Relaxed point defects in SeFRb2Cs (Pna21)

Each is one defect in a periodic cell, named by the atoms that it adds and removes. Nearby atoms may have rearranged, and its site needn't be the most stable one. Unless it was free, the lattice is the bulk crystal's, which may come from another functional.

One F vacancy (Cs12F11Rb24Se12, charge +1), relaxed in r2SCAN:
59
Lattice="-7.9681 -7.79 0 0 -7.79 10.9188 -7.9681 7.79 10.9188" pbc="T T T"
Cs -1.67 -1.605 0.423
Se -7.56 -7.711 2.717
Se -3.645 -3.858 2.744
Rb -7.956 -4.333 2.873
Rb -1.611 -1.565 4.964
Rb -5.559 -2.281 5.123
F -7.935 -11.572 5.359
F -3.913 -0.082 5.435
F -7.886 -3.794 5.512
Cs -2.314 -5.527 5.814
Cs -6.242 -6.191 5.915
Cs -10.238 -5.509 5.886
Cs -6.294 1.608 5.866
Rb -7.95 -11.184 8.03
Rb -3.9 -8.398 8.167
Se -8.361 -7.822 8.237
Se -12.371 -3.935 8.204
Se -4.326 -3.903 8.245
Rb -7.804 -3.337 8.235
Rb -11.771 -0.574 8.178
Rb -3.885 -0.492 8.186
Se -8.356 0.037 8.226
Rb -6.407 -6.211 10.517
Rb -2.482 -5.57 10.526
Rb -10.382 -5.422 10.521
Rb -6.372 1.607 10.504
Rb -10.327 2.291 10.502
F -11.995 -7.65 10.928
F -4.085 -7.734 10.908
F -8.014 -4.017 10.939
F -11.964 0.055 10.895
F -8.028 3.826 10.879
Cs -5.686 -10.032 11.321
Cs -9.721 -9.305 11.301
Cs -13.616 -2.327 11.347
Cs -5.686 -2.275 11.336
Cs -9.625 -1.616 11.34
Se -3.397 -3.849 13.598
Rb -12.037 0.517 13.647
Rb -8.133 3.307 13.609
Se -7.53 -7.886 13.663
Rb -12.105 -7.222 13.679
Rb -4.089 -7.225 13.672
Rb -8.141 -4.484 13.674
Se -11.529 -3.856 13.7
Se -7.56 -0.056 13.69
Rb -5.518 -2.355 15.89
Rb -13.591 -2.281 15.918
Rb -9.559 -1.601 15.947
Rb -9.551 -9.359 16.013
F -11.896 -7.9 16.367
F -7.903 -3.79 16.361
F -11.892 -0.137 16.353
Cs -14.257 -6.204 16.774
Cs -10.308 -5.459 16.865
Rb -7.793 -3.266 19.093
Se -12.528 -3.987 19.232
Se -8.451 0.143 19.214
Rb -14.216 -6.289 21.45

One F vacancy (Cs12F11Rb24Se12, charge -1), relaxed in r2SCAN:
59
Lattice="-7.9681 -7.79 0 0 -7.79 10.9188 -7.9681 7.79 10.9188" pbc="T T T"
Cs -1.633 -1.549 0.372
Se -7.475 -8.02 2.843
Rb -8.227 -4.665 2.788
Se -3.443 -3.848 2.834
Rb -5.621 -2.319 5.028
Rb -1.646 -1.638 5.068
F -7.967 -3.819 5.448
F -3.938 -0.105 5.432
Cs -6.274 -6.197 5.873
Cs -10.318 -5.496 5.917
Cs -2.255 -5.498 5.931
Cs -6.251 1.614 5.867
Rb -7.648 -10.867 8.111
Se -4.561 -3.9 8.135
Rb -3.814 -8.374 8.176
Se -12.362 -3.916 8.241
Rb -7.932 -3.399 8.194
Rb -11.799 -0.521 8.188
Rb -3.892 -0.545 8.195
Se -8.367 0.038 8.236
Se -8.477 -7.573 8.266
Rb -2.52 -5.401 10.377
Rb -6.376 -6.188 10.539
Rb -10.373 -5.463 10.549
Rb -6.379 1.613 10.536
Rb -10.331 2.304 10.585
F -4.033 -7.671 10.889
F -8.028 -3.983 10.922
F -11.966 0.086 10.913
F -4.088 0.128 10.907
F -8.02 3.813 10.917
Cs -13.629 -2.292 11.304
Cs -5.7 -2.263 11.273
Cs -9.657 -1.613 11.335
Cs -5.568 -10.088 11.439
Cs -9.636 -9.269 11.435
Rb -4.059 -7.198 13.65
Rb -8.026 -4.396 13.65
Rb -12.065 0.587 13.647
Se -7.499 -7.767 13.736
Rb -12.143 -7.295 13.666
Se -11.519 -3.908 13.653
Se -3.689 -3.785 13.741
Se -7.594 -0.013 13.675
Rb -8.036 3.415 13.655
Rb -9.573 -9.395 15.935
Rb -13.496 -2.319 15.898
Rb -9.573 -1.623 15.968
Rb -5.66 -2.244 16.071
F -7.913 -3.833 16.341
F -11.87 -0.107 16.345
F -11.892 -7.892 16.368
F -15.833 -3.792 16.353
Cs -10.227 -5.545 16.73
Cs -14.237 -6.157 16.802
Se -8.336 -0.173 18.997
Se -12.241 -3.95 19.121
Rb -7.905 -3.499 19.101
Rb -14.328 -6.299 21.262

One Se vacancy (Cs12F12Rb24Se11, charge +2), loosely relaxed in r2SCAN:
59
Lattice="-7.9681 -7.79 0 0 -7.79 10.9188 -7.9681 7.79 10.9188" pbc="T T T"
Cs -1.921 -1.834 0.153
Se -3.604 -3.881 2.818
Rb -5.632 -2.21 5.082
F -7.861 -11.561 5.438
F -7.895 -3.788 5.442
F -3.933 -0.06 5.393
Rb -1.959 -1.931 5.515
Cs -6.309 1.597 5.828
Cs -6.087 -5.98 5.857
Cs -2.148 -5.633 5.886
Cs -10.27 -5.463 5.86
Se -8.282 -7.744 8.047
Se -4.217 -3.787 8.139
Rb -7.78 -11.143 8.208
Rb -3.885 -8.172 8.177
Se -12.356 -3.992 8.209
Rb -7.769 -3.355 8.191
Rb -11.867 -0.583 8.195
Rb -3.981 -0.312 8.189
Se -8.378 0.02 8.216
Rb -6.411 -6.242 10.504
Rb -10.351 -5.51 10.524
Rb -2.386 -5.425 10.498
Rb -10.225 2.162 10.497
Rb -6.405 1.579 10.555
F -7.964 -11.8 10.912
F -4.04 -7.65 10.905
F -8.008 -4.045 10.896
F -4.09 0.128 10.923
F -8.015 3.825 10.94
F -12.046 0.098 10.972
Cs -9.756 -9.399 11.094
Cs -13.615 -2.324 11.147
Cs -9.676 -1.726 11.209
Cs -5.685 -10.025 11.31
Cs -5.694 -2.299 11.338
Rb -8.132 -11.565 13.644
Se -7.682 -7.905 13.644
Rb -4.322 -7.237 13.636
Rb -8.222 -4.507 13.634
Se -3.515 -3.92 13.633
Rb -11.404 0.451 13.648
Rb -12.136 -7.258 13.654
Se -11.683 -3.822 13.689
Se -7.732 -0.035 13.7
Rb -8.023 3.322 13.666
Rb -5.595 -2.372 15.919
Rb -9.641 -9.372 16.111
Rb -9.6 -1.703 16.095
F -7.927 -3.852 16.32
Rb -13.408 -2.431 16.262
F -11.926 -0.1 16.302
F -11.971 -7.921 16.376
Cs -14.269 -6.24 16.762
Cs -10.282 -5.56 16.772
Rb -7.853 -3.427 19.079
Se -12.168 -3.821 19.23
Se -8.295 0.03 19.302
Rb -14.091 -5.981 21.242

One Se vacancy (Cs12F12Rb24Se11, charge +1, atomic moments summing to 0.2 μB), relaxed in r2SCAN:
59
Lattice="-7.9681 -7.79 0 0 -7.79 10.9188 -7.9681 7.79 10.9188" pbc="T T T"
Cs -1.75 -1.658 0.367
Rb -8.105 -4.112 2.721
Se -3.583 -3.899 2.789
Rb -5.593 -2.259 5.058
Rb -1.726 -1.694 5.221
F -7.879 -11.566 5.439
F -7.898 -3.786 5.441
F -3.933 -0.072 5.413
Cs -6.151 -6.065 5.861
Cs -2.202 -5.56 5.88
Cs -10.278 -5.458 5.857
Cs -6.305 1.585 5.853
Se -8.343 -7.707 8.146
Rb -7.836 -11.097 8.194
Rb -3.837 -8.268 8.199
Se -12.378 -3.988 8.221
Se -4.302 -3.844 8.188
Rb -7.806 -3.382 8.19
Rb -11.853 -0.584 8.188
Rb -3.914 -0.413 8.187
Se -8.385 0.008 8.218
Rb -6.371 -6.211 10.509
Rb -10.355 -5.506 10.525
Rb -2.371 -5.444 10.509
Rb -6.403 1.584 10.54
Rb -10.295 2.242 10.508
F -7.996 -11.753 10.891
F -4.019 -7.663 10.913
F -8.02 -4.029 10.904
F -12.029 0.095 10.922
F -4.084 0.126 10.915
F -8.034 3.825 10.926
Cs -9.714 -9.378 11.212
Cs -13.623 -2.317 11.204
Cs -5.656 -10.045 11.322
Cs -5.709 -2.276 11.302
Cs -9.674 -1.682 11.261
Rb -4.218 -7.194 13.646
Rb -8.161 -4.487 13.638
Rb -11.681 0.464 13.649
Se -7.613 -7.902 13.662
Rb -12.149 -7.292 13.654
Se -11.611 -3.879 13.673
Se -3.577 -3.821 13.656
Se -7.699 -0.037 13.693
Rb -8.056 3.326 13.66
Rb -9.602 -9.379 16.027
Rb -5.624 -2.333 15.967
Rb -9.58 -1.666 16.051
Rb -13.444 -2.399 16.154
F -7.931 -3.853 16.333
F -11.89 -0.115 16.346
F -11.94 -7.923 16.366
Cs -14.253 -6.211 16.78
Cs -10.272 -5.561 16.765
Rb -7.887 -3.427 19.094
Se -12.276 -3.904 19.159
Se -8.314 -0.013 19.202
Rb -14.193 -6.048 21.302

One Cs vacancy (Cs11F12Rb24Se12, charge -1), loosely relaxed in r2SCAN:
59
Lattice="-7.9681 -7.79 0 0 -7.79 10.9188 -7.9681 7.79 10.9188" pbc="T T T"
Cs -1.902 -1.661 0.506
Rb -7.947 -4.372 2.629
Se -7.576 -7.824 2.784
Se -3.556 -3.962 2.875
Rb -5.606 -2.319 5.037
Rb -1.618 -1.637 5.092
F -7.904 -3.825 5.381
F -3.959 -0.13 5.393
F -7.876 -11.586 5.517
Cs -10.229 -5.571 5.718
Cs -6.216 -6.167 5.82
Cs -6.23 1.641 5.883
Cs -2.25 -5.523 5.988
Se -8.422 -7.669 8.165
Se -12.29 -3.88 8.193
Se -4.452 -3.885 8.178
Rb -7.9 -3.45 8.16
Rb -3.874 -0.5 8.17
Rb -11.825 -0.408 8.187
Se -8.312 0.014 8.248
Rb -7.535 -10.995 8.283
Rb -3.907 -8.452 8.297
Rb -10.357 -5.477 10.539
Rb -2.418 -5.449 10.472
Rb -6.441 -6.301 10.584
Rb -6.345 1.615 10.597
Rb -10.42 2.388 10.59
F -8.104 -11.795 10.829
F -11.985 -7.697 10.883
F -4.045 -7.585 10.895
F -8.026 -3.987 10.873
F -12.014 0.158 10.915
F -8.06 3.79 10.957
Cs -13.777 -2.161 11.221
Cs -9.502 -9.36 11.317
Cs -5.653 -2.295 11.251
Cs -9.699 -1.598 11.257
Rb -4.372 -7.364 13.587
Rb -11.977 -7.313 13.624
Rb -8.113 -4.174 13.625
Se -3.578 -3.887 13.642
Se -11.637 -3.845 13.582
Se -7.559 -0.119 13.698
Rb -12.055 0.443 13.686
Rb -8.047 3.336 13.698
Se -7.853 -7.592 13.806
Rb -9.626 -9.483 16.042
Rb -13.528 -2.327 15.964
Rb -5.565 -2.327 15.984
Rb -9.575 -1.611 16.102
F -11.902 -7.935 16.34
F -7.881 -3.776 16.368
F -11.879 -0.141 16.43
Cs -10.124 -5.634 16.568
Cs -14.231 -6.209 16.769
Se -12.159 -4.039 18.955
Rb -7.922 -3.457 19.132
Se -8.309 -0.042 19.212
Rb -14.282 -6.046 21.456

One Rb vacancy (Cs12F12Rb23Se12, charge -1), relaxed in r2SCAN:
59
Lattice="-7.9681 -7.79 0 0 -7.79 10.9188 -7.9681 7.79 10.9188" pbc="T T T"
Cs -1.741 -1.651 0.315
Rb -8.097 -4.401 2.728
Se -7.863 -7.782 2.764
Se -3.612 -3.664 2.79
Rb -5.626 -2.252 5.109
Rb -1.67 -1.664 5.139
F -7.913 -3.797 5.434
F -3.951 -0.079 5.478
Cs -6.192 -6.206 5.618
Cs -2.337 -5.588 5.655
Cs -10.21 -5.547 5.83
Cs -6.26 1.652 5.836
Rb -11.8 -0.568 8.138
Rb -7.816 -11.224 8.163
Rb -3.843 -8.342 8.236
Se -8.311 -7.75 8.215
Se -12.357 -3.96 8.231
Se -4.322 -3.919 8.189
Rb -7.817 -3.438 8.188
Rb -3.858 -0.496 8.198
Se -8.293 -0.033 8.221
Rb -6.334 -6.154 10.519
Rb -2.324 -5.525 10.513
Rb -6.341 1.64 10.545
Rb -10.353 -5.462 10.551
F -12.022 0.041 10.736
Rb -10.44 2.277 10.761
F -8.019 -11.767 10.913
F -11.998 -7.677 10.89
F -4.055 -7.65 10.919
F -8.031 -3.973 10.91
F -8.026 3.795 10.923
Cs -5.714 -10.021 11.294
Cs -9.669 -9.408 11.275
Cs -5.71 -2.247 11.279
Cs -9.736 -1.543 11.442
Cs -13.667 -2.157 11.472
Rb -12.012 -7.345 13.638
Rb -8.083 -4.408 13.649
Rb -8.113 3.361 13.645
Se -7.589 -7.82 13.682
Rb -3.991 -7.33 13.665
Se -11.554 -3.986 13.68
Se -3.609 -3.843 13.677
Se -7.462 -0.049 13.688
Rb -13.588 -2.195 15.801
Rb -9.641 -1.569 15.869
Rb -9.561 -9.401 15.988
Rb -5.627 -2.263 15.989
F -11.859 -7.91 16.331
F -15.855 -3.811 16.33
F -7.938 -3.773 16.357
F -11.907 -0.185 16.511
Cs -14.177 -6.129 16.757
Cs -10.243 -5.511 16.814
Rb -7.863 -3.347 19.131
Se -8.322 0.071 19.142
Se -12.308 -3.951 19.215
Rb -14.283 -6.208 21.601

One interstitial F atom (Cs12F13Rb24Se12, charge -1), relaxed in r2SCAN:
61
Lattice="-7.9681 -7.79 0 0 -7.79 10.9188 -7.9681 7.79 10.9188" pbc="T T T"
Cs -1.741 -1.693 0.38
Se -7.734 -7.723 2.723
Rb -8.013 -4.322 2.723
Se -3.805 -3.586 2.869
Rb -1.648 -1.644 5.024
Rb -5.699 -2.182 5.253
F -7.92 -3.81 5.484
F -3.932 -0.079 5.481
Cs -6.277 -6.172 5.82
Cs -10.211 -5.559 5.829
Cs -2.354 -5.504 5.79
Cs -6.252 1.663 5.815
Rb -7.921 -11.207 8.104
Rb -3.917 -8.279 8.124
Se -8.328 -7.774 8.229
Se -4.335 -3.931 8.222
Rb -11.743 -0.665 8.196
Rb -3.872 -0.444 8.225
Se -8.272 -0.038 8.163
Se -12.332 -4.022 8.265
Rb -7.856 -3.424 8.254
Rb -10.421 2.285 10.275
Rb -6.358 -6.186 10.572
Rb -2.362 -5.549 10.583
Rb -10.331 -5.436 10.642
Rb -6.433 1.498 10.664
F -12.225 0.058 10.756
F -8.056 -11.766 10.857
F -11.98 -7.659 10.925
F -4.054 -7.712 10.866
F -7.979 -3.98 10.938
F -8.045 3.766 10.894
Cs -5.757 -10.022 11.21
Cs -9.685 -9.417 11.264
Cs -5.59 -2.327 11.323
Cs -13.668 -2.325 11.422
Cs -9.608 -1.419 11.505
F -9.888 1.102 12.529
Rb -12.268 0.779 13.545
Rb -8.351 2.947 13.569
Se -7.663 -7.756 13.671
Rb -4.09 -7.413 13.653
Rb -11.802 -7.318 13.688
Rb -8 -4.278 13.681
Se -3.515 -3.959 13.686
Se -11.489 -3.881 13.708
Se -7.063 -0.397 13.851
Rb -13.614 -2.296 15.874
Rb -9.556 -1.544 15.896
Rb -9.524 -9.397 16.007
Rb -5.465 -2.373 16.035
F -11.933 -0.088 16.262
F -7.957 3.924 16.255
F -11.792 -7.921 16.42
F -7.905 -3.766 16.418
Cs -14.185 -6.2 16.718
Cs -10.239 -5.476 16.788
Se -12.454 -3.847 19.055
Rb -7.799 -3.326 19.131
Se -8.449 0.046 19.086
Rb -14.421 -6.197 21.332

One interstitial Se atom (Cs12F12Rb24Se13, charge -2), relaxed in r2SCAN:
61
Lattice="-7.9681 -7.79 0 0 -7.79 10.9188 -7.9681 7.79 10.9188" pbc="T T T"
Se -7.814 -7.811 2.72
Rb -7.897 -4.358 2.686
Se -3.998 -3.318 2.723
Rb -5.779 -2.188 5.248
Rb -1.774 -1.558 5.264
F -7.968 -11.453 5.371
F -7.947 -3.864 5.484
F -4.053 -0.046 5.534
Cs -2.382 -5.418 5.588
Cs -10.227 -5.606 5.803
Cs -6.343 1.644 5.837
Cs -6.377 -6.248 5.866
Rb -3.848 -8.193 8.019
Rb -7.844 -11.401 8.056
Se -4.465 -4.005 8.056
Se -8.424 -7.898 8.236
Rb -11.716 -0.388 8.215
Se -12.072 -3.83 8.272
Rb -8.052 -3.421 8.262
Rb -4.159 -0.437 8.284
Se -8.189 -0.003 8.266
Rb -6.473 -6.249 10.503
Rb -2.396 -5.494 10.477
Rb -10.333 2.402 10.61
Rb -10.419 -5.528 10.675
F -8.033 -11.835 10.812
F -4.111 -7.623 10.762
F -7.985 3.989 10.826
F -8.055 -4.091 10.909
F -4.033 0.014 10.945
F -12.112 0.18 10.868
Cs -1.791 -9.308 11.005
Cs -5.862 -9.915 11.06
Cs -9.676 -9.496 11.226
Cs -5.413 -2.668 11.151
Cs -13.524 -2.303 11.318
Rb -6.608 1.342 11.314
Cs -9.561 -1.529 11.519
Se -9.242 1.21 13.506
Rb -4.126 -7.48 13.625
Se -3.286 -4.1 13.64
Rb -12.428 0.945 13.568
Rb -8.413 4.243 13.581
Se -7.732 -7.82 13.678
Rb -11.664 -7.624 13.687
Rb -8.096 -4.388 13.697
Se -11.69 -4.127 13.695
Se -6.723 -1.272 13.742
Rb -9.476 -1.421 15.707
Cs -14.474 -6.35 15.986
Rb -13.52 -2.373 15.957
Rb -9.546 -9.459 16.084
Rb -5.237 -2.632 16.157
F -12.04 -0.089 16.239
F -11.811 -7.964 16.419
F -7.963 -3.832 16.464
Cs -10.333 -5.462 16.782
Se -8.383 0.172 18.96
Se -12.354 -3.829 19.116
Rb -7.65 -3.274 19.098
Rb -14.331 -6.161 21.23

One interstitial Se atom (Cs12F12Rb24Se13, charge -1, atomic moments summing to 0.6 μB), relaxed in r2SCAN:
61
Lattice="-7.9681 -7.79 0 0 -7.79 10.9188 -7.9681 7.79 10.9188" pbc="T T T"
Cs -1.772 -1.537 0.136
Se -7.748 -7.846 2.723
Rb -8.016 -4.408 2.692
Se -3.824 -3.483 2.715
Rb -5.731 -2.243 5.159
Rb -1.72 -1.546 5.221
F -7.937 -11.472 5.408
F -7.957 -3.855 5.445
F -4.034 -0.079 5.492
Cs -2.341 -5.435 5.645
Cs -10.263 -5.577 5.805
Cs -6.321 1.633 5.843
Cs -6.366 -6.238 5.863
Rb -7.834 -11.324 8.106
Rb -3.864 -8.201 8.077
Se -4.462 -4.015 8.093
Se -8.441 -7.855 8.23
Se -12.146 -3.807 8.226
Rb -8.016 -3.423 8.216
Rb -4.086 -0.5 8.234
Rb -11.776 -0.36 8.196
Se -8.239 0.007 8.262
Rb -6.474 -6.251 10.524
Rb -2.409 -5.494 10.487
Rb -10.424 -5.534 10.591
Rb -10.328 2.373 10.654
F -8.045 -11.826 10.844
F -4.108 -7.639 10.811
F -7.986 3.931 10.837
F -8.074 -4.065 10.891
F -4.073 0.022 10.913
F -12.079 0.177 10.89
Cs -5.813 -9.974 11.142
Cs -5.511 -2.578 11.133
Rb -6.551 1.435 11.08
Cs -9.681 -9.474 11.24
Cs -13.558 -2.278 11.27
Cs -9.666 -1.6 11.377
Rb -4.131 -7.45 13.627
Se -3.451 -4.014 13.647
Rb -12.318 0.81 13.604
Se -9.015 1.044 13.563
Rb -8.25 4.164 13.601
Se -7.719 -7.818 13.682
Rb -11.721 -7.542 13.653
Rb -8.121 -4.366 13.665
Se -11.7 -4.074 13.672
Se -6.941 -1.022 13.699
Rb -9.542 -1.502 15.854
Rb -13.504 -2.35 15.991
Rb -9.572 -9.442 16.079
Rb -5.373 -2.52 16.125
Cs -14.376 -6.265 16.203
F -11.987 -0.088 16.276
F -11.859 -7.927 16.381
F -7.931 -3.806 16.409
Cs -10.281 -5.487 16.766
Se -8.371 0.135 18.999
Se -12.333 -3.859 19.122
Rb -7.717 -3.322 19.094
Rb -14.339 -6.168 21.286

One interstitial Cs atom (Cs13F12Rb24Se12, charge +1), relaxed in r2SCAN:
61
Lattice="-7.9681 -7.79 0 0 -7.79 10.9188 -7.9681 7.79 10.9188" pbc="T T T"
Cs -2.284 -2.423 0.557
Se -4.4 -4.39 2.483
Rb -7.929 -4.536 2.789
Se -7.795 -8.293 3.014
Rb -5.642 -2.338 4.941
Cs -2.286 -5.565 5.152
F -3.949 -0.165 5.433
F -7.943 -3.855 5.455
Rb -1.697 -1.73 5.478
Cs -6.273 -6.282 5.823
Cs -10.245 -5.581 5.877
Cs -6.293 1.521 5.87
Se -4.269 -3.965 7.851
Rb -7.999 -11.358 8.214
Rb -3.335 -7.99 8.171
Rb -7.762 -3.432 8.163
Rb -11.831 -0.726 8.151
Rb -3.991 -0.54 8.211
Se -12.343 -4.148 8.276
Se -8.318 -0.074 8.327
Se -8.368 -7.918 8.363
Rb -6.361 -6.244 10.473
Rb -10.323 -5.669 10.529
Rb -6.244 1.63 10.538
Rb -3.108 -4.695 10.741
F -8.184 -11.975 10.903
F -3.739 -7.451 10.928
F -8.005 -4.135 10.905
Cs -13.875 -2.222 10.934
F -11.991 -0.081 10.861
Cs -0.781 -7.018 11.01
F -4.076 -0.03 10.959
F -8.052 3.688 11.013
Cs -5.956 -9.825 11.071
Rb -9.885 1.668 11.059
Cs -9.871 -1.975 11.285
Cs -6.004 -2.113 11.447
Cs -9.663 -9.323 11.488
Rb -12.328 -0.04 13.648
Se -7.846 0.106 13.59
Se -7.474 -7.829 13.667
Rb -12.23 -7.434 13.7
Rb -4.035 -7.173 13.712
Rb -8.218 -4.551 13.681
Se -11.818 -3.971 13.717
Rb -7.391 3.684 13.713
Se -3.69 -3.7 13.821
Rb -9.565 -9.432 15.975
Rb -9.55 -1.712 16.021
Rb -5.728 -2.368 16.315
F -11.91 -7.991 16.368
F -8.007 -3.975 16.356
F -15.867 -3.876 16.431
Rb -13.515 -2.324 16.37
F -11.826 -0.153 16.387
Cs -14.192 -6.205 16.64
Cs -10.336 -5.62 16.818
Se -7.717 -0.374 18.949
Rb -8.146 -3.766 19.15
Se -11.978 -3.612 19.239
Rb -13.519 -5.693 21.325

One interstitial Rb atom (Cs12F12Rb25Se12, charge +1), relaxed in r2SCAN:
61
Lattice="-7.9681 -7.79 0 0 -7.79 10.9188 -7.9681 7.79 10.9188" pbc="T T T"
Cs -1.809 -1.725 0.353
Se -7.756 -7.914 2.747
Rb -8.11 -4.495 2.769
Se -3.648 -3.916 2.82
Rb -5.639 -2.286 5.06
Rb -1.708 -1.618 5.177
F -7.931 -11.554 5.482
F -7.919 -3.81 5.459
F -3.981 -0.115 5.479
Cs -6.286 1.6 5.821
Cs -6.292 -6.141 5.927
Cs -10.27 -5.53 5.888
Cs -2.258 -5.498 5.854
Rb -11.822 -0.577 8.131
Rb -8.007 -11.162 8.237
Rb -3.817 -8.16 8.23
Se -8.379 -7.775 8.238
Se -4.314 -4.004 8.226
Rb -7.796 -3.366 8.195
Rb -3.884 -0.595 8.209
Se -8.362 0.049 8.246
Se -12.298 -3.918 8.305
Rb -10.367 2.392 9.65
Rb -10.267 -5.625 10.511
Rb -6.216 1.623 10.5
Rb -6.363 -6.23 10.571
Rb -2.347 -5.536 10.631
F -4.037 -7.71 10.946
F -8.018 -4.043 10.888
F -4.02 0.043 10.91
F -8.007 -11.812 10.96
Cs -13.699 -2.073 11.03
F -11.78 0.335 10.971
F -8.139 3.589 11.013
Cs -9.748 -1.814 11.232
Cs -5.739 -10.039 11.342
Cs -5.62 -2.378 11.31
Cs -9.665 -9.451 11.369
Rb -9.51 1.644 12.591
Rb -12.057 -7.305 13.639
Se -11.851 -3.762 13.637
Se -7.626 -7.735 13.698
Rb -4.093 -7.276 13.685
Rb -8.112 -4.307 13.656
Se -3.54 -3.911 13.714
Rb -12.474 0.366 13.719
Rb -7.502 4.122 13.737
Se -7.419 -0.421 13.803
Rb -9.572 -9.41 15.958
Rb -5.545 -2.378 16.018
Rb -9.615 -1.626 16.116
Rb -13.616 -2.161 16.26
F -11.886 -7.907 16.361
F -7.957 -3.831 16.395
F -11.888 -0.034 16.375
Cs -10.336 -5.479 16.574
Cs -14.286 -6.204 16.721
Se -12.552 -3.75 18.986
Rb -7.722 -3.434 19.092
Se -8.245 -0.08 19.212
Rb -14.251 -6.089 21.4

F in place of one Se atom (Cs12F13Rb24Se11, charge +1), loosely relaxed in r2SCAN:
60
Lattice="-7.9681 -7.79 0 0 -7.79 10.9188 -7.9681 7.79 10.9188" pbc="T T T"
Cs -1.626 -1.524 0.539
Se -3.601 -3.921 2.693
Rb -8.047 -4.665 2.758
F -7.495 -7.431 3.342
Rb -1.344 -1.34 4.93
Rb -5.528 -2.324 5.04
F -7.914 -11.514 5.359
F -7.895 -3.807 5.406
F -3.839 -0.116 5.385
Cs -2.301 -5.493 5.785
Cs -6.29 -6.172 5.883
Cs -10.286 -5.459 5.916
Cs -6.276 1.599 5.868
Rb -7.92 -11.195 8.162
Rb -3.86 -8.26 8.199
Se -8.335 -7.816 8.183
Se -12.368 -3.951 8.219
Se -4.398 -3.974 8.193
Rb -7.847 -3.3 8.18
Rb -11.779 -0.552 8.173
Rb -3.844 -0.568 8.162
Se -8.379 0.068 8.249
Rb -6.384 -6.18 10.498
Rb -10.318 -5.531 10.514
Rb -2.424 -5.435 10.47
Rb -6.337 1.586 10.542
Rb -10.335 2.284 10.556
F -7.991 -11.863 10.94
F -8.039 -3.972 10.876
F -4.03 0.08 10.881
F -3.985 -7.697 10.95
F -12.109 0.114 10.955
F -8.047 3.871 10.96
Cs -13.603 -2.352 11.145
Cs -5.722 -10.029 11.302
Cs -9.658 -9.445 11.312
Cs -5.659 -2.308 11.319
Cs -9.682 -1.576 11.355
Rb -11.999 -7.277 13.632
Rb -8.175 -4.34 13.63
Rb -8.079 3.166 13.642
Se -7.662 -7.74 13.653
Rb -4.338 -7.221 13.657
Se -3.488 -3.936 13.668
Se -11.677 -3.828 13.658
Se -7.488 -0.144 13.699
Rb -12.52 0.484 13.668
Rb -9.556 -9.408 15.93
Rb -5.565 -2.358 15.94
Rb -9.59 -1.592 15.974
Rb -13.44 -2.427 16.182
F -7.924 -3.807 16.348
F -11.944 -0.107 16.309
F -11.897 -7.934 16.357
Cs -14.256 -6.238 16.741
Cs -10.237 -5.557 16.732
Se -12.303 -3.909 19.139
Rb -7.93 -3.401 19.093
Se -8.384 0.036 19.235
Rb -14.16 -6.013 21.149

F in place of one Cs atom (Cs11F13Rb24Se12, charge -2), relaxed in r2SCAN:
60
Lattice="-7.9681 -7.79 0 0 -7.79 10.9188 -7.9681 7.79 10.9188" pbc="T T T"
Cs -1.859 -1.615 0.607
Rb -8.019 -4.5 2.615
Se -7.46 -7.943 2.862
Se -3.482 -4.055 2.963
Rb -5.605 -2.363 5.02
Rb -1.644 -1.648 5.166
F -7.92 -3.849 5.33
F -4.018 -0.135 5.346
F -7.853 -11.584 5.615
Cs -10.352 -5.507 5.63
Cs -6.209 -6.194 5.815
Cs -6.244 1.643 5.925
Cs -2.223 -5.581 6.109
Se -8.661 -7.439 7.992
Se -4.526 -3.861 8.089
Rb -7.955 -3.569 8.133
Se -12.302 -3.819 8.201
Rb -3.985 -0.49 8.163
Rb -11.75 -0.335 8.201
Se -8.243 -0.018 8.279
Rb -7.333 -10.792 8.405
Rb -4.107 -8.656 8.585
F -6.301 -9.097 10.15
Rb -2.473 -5.238 10.406
Rb -6.408 -6.447 10.466
Rb -10.36 -5.501 10.517
Rb -6.326 1.598 10.698
Rb -10.417 2.39 10.731
F -8.055 -11.918 10.841
F -8.006 -4.032 10.859
F -4.012 0.083 10.865
F -3.801 -7.421 11.017
F -11.96 0.125 10.958
F -8.044 3.765 11.016
Cs -9.006 -9.239 11.163
Cs -5.628 -2.31 11.172
Cs -13.769 -2.166 11.172
Cs -9.687 -1.653 11.214
Rb -11.874 -7.482 13.595
Rb -4.521 -7.317 13.572
Rb -8.096 -4.112 13.62
Se -11.683 -3.918 13.574
Se -3.604 -3.788 13.633
Se -7.619 -0.16 13.743
Rb -11.953 0.347 13.762
Rb -7.997 3.355 13.78
Se -7.919 -7.455 13.969
Rb -9.624 -9.51 16.039
Rb -13.487 -2.389 15.994
Rb -5.599 -2.311 16.051
Rb -9.59 -1.632 16.274
F -11.892 -7.959 16.353
F -7.891 -3.793 16.397
Cs -10.1 -5.68 16.477
F -11.903 -0.198 16.559
Cs -14.243 -6.244 16.792
Se -12.062 -4.225 18.927
Rb -7.977 -3.566 19.18
Se -8.253 -0.154 19.249
Rb -14.238 -6.097 21.448
